Relaxed structures: Si0.8125Ge0.1875/Si0.25Ge0.75 on Si0.75Ge0.25(001)

Each layer is strained to the substrate's lattice, and an alloy is one quasirandom cell.

A superlattice of the two layers (Ge47Si49), relaxed in r2SCAN:
96
Lattice="7.7584 0 0 0 7.7584 0 0 0 33.3602" pbc="T T T"
Si 3.853 0.019 0.688
Si 3.903 3.862 0.686
Si 7.735 3.884 0.706
Si 0.027 7.756 0.709
Si 1.946 0 2.071
Ge 1.945 3.881 2.067
Si 5.814 3.896 2.051
Ge 5.814 7.743 2.05
Si 1.943 1.917 3.444
Si 1.948 5.842 3.442
Si 5.811 5.796 3.43
Ge 5.816 1.966 3.456
Si 0.027 1.939 4.806
Si 3.853 1.94 4.82
Si 3.885 5.819 4.79
Si 7.753 5.819 4.767
Si 0.004 3.889 6.127
Si 3.876 3.887 6.149
Si 7.755 7.749 6.128
Si 3.883 7.75 6.149
Si 5.829 -0.001 7.489
Si 1.931 3.909 7.473
Si 5.829 3.88 7.489
Si 1.931 7.729 7.473
Ge 1.912 1.944 8.833
Si 5.845 1.936 8.834
Si 1.913 5.816 8.833
Si 5.844 5.822 8.834
Ge 3.906 1.941 10.232
Si 7.733 1.94 10.228
Si 0.003 5.819 10.202
Ge 3.874 5.819 10.202
Si 3.902 3.889 11.603
Si 7.735 3.887 11.559
Si 3.854 7.75 11.6
Si 0.023 7.752 11.557
Si 1.929 0 12.95
Si 5.828 3.912 12.936
Ge 5.826 7.725 12.933
Ge 1.93 3.878 12.955
Si 1.934 1.913 14.331
Ge 5.823 1.964 14.319
Si 1.931 5.845 14.324
Si 5.826 5.796 14.335
Si 0.017 1.934 15.686
Si 3.861 1.937 15.68
Si 0.003 5.822 15.675
Si 3.876 5.819 15.656
Ge 7.749 0 17.075
Ge 0.007 3.878 17.056
Ge 3.872 3.884 17.054
Ge 3.887 7.752 17.059
Ge 1.944 0.004 18.502
Ge 1.937 3.875 18.502
Ge 5.821 3.899 18.5
Ge 5.813 7.738 18.535
Ge 1.934 5.817 19.922
Si 5.823 5.804 19.919
Ge 1.96 1.942 19.956
Ge 5.798 1.954 19.95
Ge 3.904 5.784 21.321
Ge 7.732 5.812 21.348
Ge 7.755 1.944 21.392
Si 3.882 1.971 21.356
Ge 3.889 0.016 22.713
Si 3.862 3.863 22.738
Si 7.748 7.742 22.746
Si 0.015 3.894 22.768
Si 1.946 3.886 24.103
Ge 5.811 3.907 24.133
Ge 1.921 7.751 24.125
Ge 5.837 7.727 24.157
Ge 1.936 1.973 25.525
Ge 1.967 5.785 25.546
Ge 5.823 1.943 25.55
Si 5.794 5.812 25.569
Si 3.901 5.813 26.944
Ge 3.879 1.944 26.972
Ge 0.001 1.95 26.981
Ge 7.737 5.808 26.954
Ge 3.894 3.915 28.378
Ge 7.747 3.884 28.421
Ge 3.881 7.721 28.366
Ge 0 7.754 28.4
Ge 1.953 3.884 29.818
Ge 5.81 7.732 29.838
Ge 1.951 7.754 29.824
Ge 5.808 3.907 29.867
Ge 1.975 1.946 31.266
Ge 5.785 1.93 31.276
Ge 1.94 5.814 31.255
Si 5.817 5.83 31.263
Ge 0.003 1.939 32.688
Si 3.878 1.938 32.698
Ge 3.901 5.822 32.673
Ge 7.736 5.822 32.674
